Relaxed surfaces of As2Ga4O9 (Pmna)

Miller indices refer to the conventional cell with roughly a = 5.8 Å, b = 11.3 Å, c = 11.1 Å. A slab's termination, or an adsorbate's site, needn't be the most stable one. Unless it was free, the lattice is the bulk crystal's, which may come from another functional.

A (001) slab (8 As, 16 Ga and 36 O atoms), relaxed in r2SCAN with the first 26 atoms held:
60
Lattice="5.7932 0 0 0 11.2839 0 0 0 24.4067" pbc="T T F"
O 1.563 8.707 10.261
O 4.23 8.707 10.261
As 2.897 7.741 11.024
Ga 0 9.498 11.038
O 0 0 11.072
Ga 0 1.786 11.107
As 2.897 3.543 11.121
O 0 5.642 11.072
O 1.563 2.577 11.884
O 4.23 2.577 11.884
O 2.897 8.696 12.523
O 0 8.51 12.599
Ga 0 5.741 12.9
As 2.897 0.06 12.986
O 0 1.476 13.655
Ga 1.448 2.863 13.849
Ga 4.345 2.863 13.849
O 0 4.077 13.786
O 1.448 6.517 13.849
O 4.345 6.517 13.849
Ga 1.448 8.431 13.849
Ga 4.345 8.431 13.849
O 1.448 10.546 13.849
O 4.345 10.546 13.849
O 2.897 4.077 13.911
O 2.897 1.476 14.042
As 0 0.618 6.925
O 0 2.438 6.943
O 2.898 3.508 7.089
Ga 2.897 5.348 7.79
O 1.573 0.829 7.934
O 4.221 0.829 7.934
O 2.897 7.245 7.86
O 0 9.703 7.936
O 2.897 9.738 7.887
Ga 1.446 2.912 8.236
Ga 4.348 2.913 8.237
O 0 7.226 8.285
Ga 1.411 8.497 8.258
Ga 4.383 8.496 8.258
O 1.404 4.805 8.649
O 4.386 4.806 8.654
As 2.897 11.259 8.85
Ga 0 5.707 9.326
O 0 2.616 9.484
O 2.897 2.572 9.608
Ga 2.917 5.747 14.631
As 5.779 0.036 14.748
O 2.896 8.457 15.101
O 5.789 8.725 15.143
O 1.326 2.612 15.797
O 4.27 2.702 15.916
Ga 2.672 1.523 16.12
O 3.725 5.314 16.3
O 3.312 11.281 16.612
As 4.881 4.134 16.669
Ga 2.977 9.478 16.712
As 0.121 8.105 16.914
O 1.308 9.28 17.424
O 4.459 8.801 17.535

A (121) slab (24 As, 48 Ga and 108 O atoms), relaxed in r2SCAN:
180
Lattice="12.526 0 0 5.3587 15.2596 0 0 0 26.5626" pbc="T T F"
O 6.825 6.69 5.99
As 7.327 5.126 6.494
O 6.358 0.304 7.349
O 8.283 9.084 7.408
Ga 7.32 7.662 7.483
O 5.934 4.905 7.651
O 3.258 4.147 7.794
O 8.455 5.991 7.759
As 4.817 3.37 7.953
O 8.35 14.442 8.016
Ga 10.126 15.135 8.044
O 13.51 5.292 8.414
O 9.456 11.504 8.372
O 5.547 14.606 8.637
Ga 7.603 0.24 8.71
As 5.294 12.91 8.792
As 2.638 5.452 8.922
Ga 9.052 9.802 8.883
O 13.019 13.615 8.93
Ga 1.77 0.235 9.006
O 13.732 8.626 8.971
As 11.616 12.362 8.965
O 6.297 7.318 9.054
O 4.168 1.207 9.21
Ga 8.664 12.89 9.211
O 14.897 15.133 9.179
O 10.488 13.732 9.265
O 1.192 1.856 9.393
O 4.309 9.475 9.442
Ga 15.094 9.678 9.354
O 10.38 4.957 9.486
As 8.98 5.98 9.547
O 5.162 3.819 9.639
Ga 6.024 5.562 9.633
O 10.499 8.914 9.571
O 14.351 11.368 9.605
Ga 14.752 13.236 9.637
Ga 12.212 5.428 9.655
O 6.777 12.602 9.732
O 7.18 1.539 9.866
O 7.714 4.722 9.934
O 10.176 2.314 10.021
Ga 12.216 8.63 10.012
Ga 5.864 8.833 10.148
O 7.442 9.851 10.056
O 16.593 12.971 10.216
As 10.578 0.72 10.426
O 2.616 4.459 10.459
Ga 1.419 2.994 10.74
Ga 7.528 2.993 10.834
O 12.412 4.047 10.841
O 12.285 6.88 10.763
O 11.731 12.079 10.766
O 8.033 14.937 10.762
As 4.316 0.728 10.884
O 8.918 12.152 10.973
Ga 7.245 11.364 11.212
Ga 10.628 3.669 11.328
O 5.239 5.702 11.323
O 3.443 2.174 11.435
Ga 4.335 4.023 11.419
Ga 13.463 11.414 11.365
O 12.884 9.614 11.477
O 14.199 13.251 11.461
O 5.472 11.028 11.826
O 5.896 8.3 11.932
O 9.241 0.524 11.964
O 6.024 3.035 12.023
O 8.847 3.383 12.042
Ga 16.626 12.259 12.038
Ga 10.351 12.191 12.106
As 13.242 14.626 12.144
O 15.212 10.958 12.221
As 6.807 14.751 12.165
O 1.225 2.458 12.588
O 10.695 5.198 12.572
Ga 12.25 6.294 12.578
O 11.123 2.294 12.672
O 7.038 13.025 12.692
Ga 5.995 6.627 12.828
As 9.071 9.122 12.773
As 15.278 9.211 12.769
O 10.389 10.385 12.785
O 7.766 10.344 12.887
O 3.667 4.002 13.187
Ga 12.157 9.598 13.207
Ga 5.895 9.76 13.211
O 12.662 11.623 13.198
O 7.595 5.906 13.288
O 13.858 5.905 13.289
O 10.274 13.536 13.289
O 16.537 13.535 13.289
O 2.527 0.188 13.378
Ga 9.295 2.052 13.366
Ga 3.032 2.213 13.37
O 11.523 7.809 13.39
O 7.424 1.467 13.691
Ga 9.195 5.184 13.749
O 4.8 1.426 13.792
As 12.438 2.6 13.808
As 6.118 2.69 13.804
O 4.067 9.517 13.905
O 13.509 14.046 13.885
Ga 2.94 5.517 14
O 4.495 6.613 14.005
O 13.965 9.353 13.989
O 12.504 0.853 14.356
As 13.741 12.32 14.412
As 7.306 12.445 14.433
O 6.342 8.429 14.535
Ga 16.448 14.812 14.539
Ga 10.197 14.88 14.471
O 9.294 3.512 14.645
O 9.166 8.776 14.554
O 5.948 11.288 14.613
O 9.718 0.783 14.751
O 2.305 2.198 15.1
O 11.746 9.638 15.142
O 6.349 13.819 15.116
Ga 1.726 0.397 15.211
Ga 10.854 7.789 15.157
Ga 4.562 8.142 15.249
O 9.951 6.109 15.254
Ga 7.945 0.448 15.365
O 11.63 14.92 15.605
O 2.778 7.764 15.735
Ga 7.662 8.819 15.742
As 10.874 11.084 15.693
O 2.906 4.93 15.814
Ga 13.771 8.817 15.836
O 12.515 12.134 15.815
O 8.816 14.992 15.81
O 12.574 7.352 16.118
As 4.612 11.091 16.151
Ga 9.326 2.979 16.429
O 16.481 14.1 16.361
O 7.748 1.96 16.522
Ga 2.974 3.181 16.565
O 7.476 7.09 16.643
O 5.014 9.498 16.556
O 8.01 10.273 16.71
O 13.771 14.469 16.845
Ga 9.167 6.25 16.944
Ga 2.978 6.383 16.922
O 10.028 7.993 16.937
Ga 5.795 13.835 16.939
O 0.839 0.443 16.972
O 4.691 2.894 17.005
As 6.211 5.833 17.032
O 10.88 2.337 17.135
O 4.81 6.855 17.092
Ga 12.622 2.134 17.223
O 13.998 9.955 17.183
O 10.06 13.34 17.312
O 11.022 10.605 17.367
O 5.651 11.938 17.398
Ga 11.885 14.182 17.366
O 8.893 4.494 17.524
O 1.457 3.185 17.606
Ga 13.419 11.576 17.57
O 7.53 13.457 17.647
As 8.931 14.709 17.612
Ga 6.138 2.009 17.695
As 12.552 6.36 17.655
As 15.254 14.16 17.785
Ga 7.587 11.571 17.866
O 15.001 12.465 17.939
O 5.736 0.307 18.208
O 14.205 6.52 18.163
Ga 10.422 11.937 18.533
As 10.373 8.443 18.623
O 12.198 12.628 18.561
O 6.736 5.822 18.819
O 11.933 7.667 18.782
O 9.257 6.908 18.926
Ga 7.871 4.151 19.094
O 6.906 2.73 19.17
O 8.831 11.507 19.227
As 7.865 6.686 20.084
O 8.367 5.122 20.587

A (010) slab (8 As, 16 Ga and 36 O atoms), relaxed in r2SCAN with the first 26 atoms held:
60
Lattice="5.7932 0 0 0 11.1058 0 0 0 24.534" pbc="T T F"
Ga 1.448 2.776 10.634
Ga 4.345 2.776 10.634
Ga 1.448 8.329 10.624
Ga 4.345 8.329 10.624
O 2.897 1.527 10.713
O 0 4.026 10.713
O 0 1.451 10.899
O 2.897 4.102 10.899
O 1.563 6.364 10.91
O 4.23 6.364 10.91
O 1.334 10.294 10.91
O 4.459 10.294 10.91
Ga 0 5.587 11.701
Ga 2.897 11.071 11.701
O 0 8.136 12.011
O 2.897 8.523 12.011
O 1.448 2.776 12.749
O 4.345 2.776 12.749
As 2.897 7.466 13.427
As 0 9.192 13.427
O 2.897 0 13.487
As 0 1.913 13.547
As 2.897 3.639 13.547
O 0 5.553 13.487
O 1.448 8.329 14.225
O 4.345 8.329 14.225
O 1.448 8.329 6.93
O 4.345 8.329 6.93
Ga 0 7.616 7.649
Ga 2.897 9.043 7.649
O 0 5.682 8.03
O 2.897 10.976 8.03
Ga 2.897 1.56 8.406
Ga 0 3.993 8.406
O 1.448 2.776 8.695
O 4.345 2.776 8.695
O 2.897 8.281 9.456
O 0 8.378 9.456
As 2.897 5.654 9.916
As 0 11.005 9.916
O 2.897 2.579 14.937
O 0 2.974 14.937
Ga 2.897 0.016 15.294
Ga 0 5.537 15.294
O 1.383 0.799 16.1
O 4.41 0.799 16.1
O 1.513 4.754 16.1
O 4.28 4.754 16.1
Ga 1.448 8.329 16.215
Ga 4.345 8.329 16.215
O 0 7.088 16.318
O 2.897 9.571 16.318
Ga 1.448 2.776 16.368
Ga 4.345 2.776 16.368
O 2.897 7.085 16.369
O 0 9.573 16.369
As 0 0.356 17.212
As 2.897 5.197 17.212
O 0 2.356 17.495
O 2.897 3.197 17.495

A (110) slab (16 As, 32 Ga and 72 O atoms), relaxed in r2SCAN with the first 46 atoms held:
120
Lattice="11.1058 0 0 0 12.6842 0 0 0 24.4606" pbc="T T F"
O 8.523 0.01 10.268
O 0.812 4.329 10.728
O 0 1.323 10.942
As 7.466 1.27 10.915
O 4.741 4.224 10.932
Ga 7.381 7.577 10.897
O 5.553 7.665 10.942
Ga 2.776 10.807 10.927
Ga 8.329 10.799 10.923
As 3.639 1.376 10.969
Ga 2.776 4.531 10.961
Ga 8.329 4.523 10.957
Ga 3.725 7.753 10.987
O 6.364 11.106 10.952
O 10.294 11.001 11.155
O 2.583 2.636 11.616
O 8.267 9.057 11.657
Ga 0.034 2.912 11.758
O 8.329 6.225 11.831
O 2.776 0.005 11.893
As 11.058 9.532 11.9
O 7.004 3.625 12.124
O 9.579 3.791 12.209
O 4.026 10.216 12.252
O 1.451 10.382 12.337
O 8.329 1.318 12.567
As 5.505 4.475 12.56
O 2.776 7.782 12.63
Ga 5.587 11.095 12.703
O 2.714 4.95 12.804
O 8.136 11.371 12.844
O 4.741 3.006 13.305
O 5.553 0 13.519
As 1.913 0.053 13.546
O 0.812 2.901 13.509
Ga 2.776 3.208 13.538
Ga 8.329 3.2 13.533
O 0 6.342 13.519
Ga 9.278 6.254 13.473
Ga 2.776 9.484 13.504
Ga 8.329 9.476 13.5
O 10.294 9.783 13.528
As 9.192 12.631 13.491
Ga 1.828 6.43 13.564
O 6.364 9.678 13.732
O 2.97 1.313 14.193
As 5.433 6.815 6.809
O 7.103 6.683 7.04
O 4.101 0.476 7.334
O 2.674 10.416 7.318
O 7.902 4.006 7.524
O 7.667 1.254 7.646
O 2.931 7.503 7.572
O 4.813 5.548 7.779
Ga 5.803 0.889 7.855
As 3.268 2.497 8.015
As 8.815 2.673 8.118
Ga 2.968 11.912 8.232
Ga 2.053 8.995 8.261
O 10.278 12.505 8.287
O 5.124 2.609 8.409
O 0.789 5.54 8.352
Ga 8.091 5.738 8.384
Ga 2.592 5.957 8.418
O 6.511 11.915 8.406
Ga 8.512 12.21 8.417
O 0.202 8.726 8.498
Ga 9.62 8.871 8.867
O 3.159 4.091 8.963
O 8.51 10.321 9.038
Ga 5.367 4.365 9.176
O 8.436 7.5 9.232
O 2.744 1.431 9.354
O 9.559 4.935 9.445
As 5.647 10.616 9.378
O 1.642 11.675 9.632
O 6.922 5.198 9.731
O 4.213 11.598 9.698
As 0.021 5.765 9.894
Ga 11.104 12.509 9.936
O 8.223 2.647 9.965
O 2.845 9.116 10.028
O 2.912 6.261 10.244
O 8.465 7.746 14.216
O 8.398 4.892 14.432
Ga 5.551 1.498 14.525
O 2.67 11.36 14.496
As 5.574 8.242 14.567
O 1.369 8.809 14.73
O 7.195 2.332 14.828
O 9.766 2.409 14.762
O 4.006 9.072 15.016
As 0.095 3.391 15.082
O 8.297 12.577 15.107
O 2.883 6.507 15.229
Ga 10.92 9.642 15.285
O 2.957 3.686 15.422
O 8.712 9.917 15.498
Ga 4.067 5.136 15.594
Ga 2.959 1.797 16.044
O 5.755 5.282 15.962
Ga 8.145 8.05 16.042
O 0.958 2.092 16.055
Ga 2.538 8.269 16.076
O 6.341 8.467 16.109
O 10.677 11.398 16.052
O 4.726 1.502 16.173
Ga 8.521 2.095 16.228
Ga 7.606 5.012 16.2
As 3.262 11.334 16.342
As 8.821 11.511 16.446
Ga 0.25 0.434 16.605
O 10.366 8.459 16.681
O 2.114 0.069 16.814
O 8.484 6.505 16.888
O 2.349 10.002 16.937
O 9.654 0.847 17.127
O 8.227 3.591 17.143
O 1.55 7.324 17.421
As 10.986 7.192 17.651
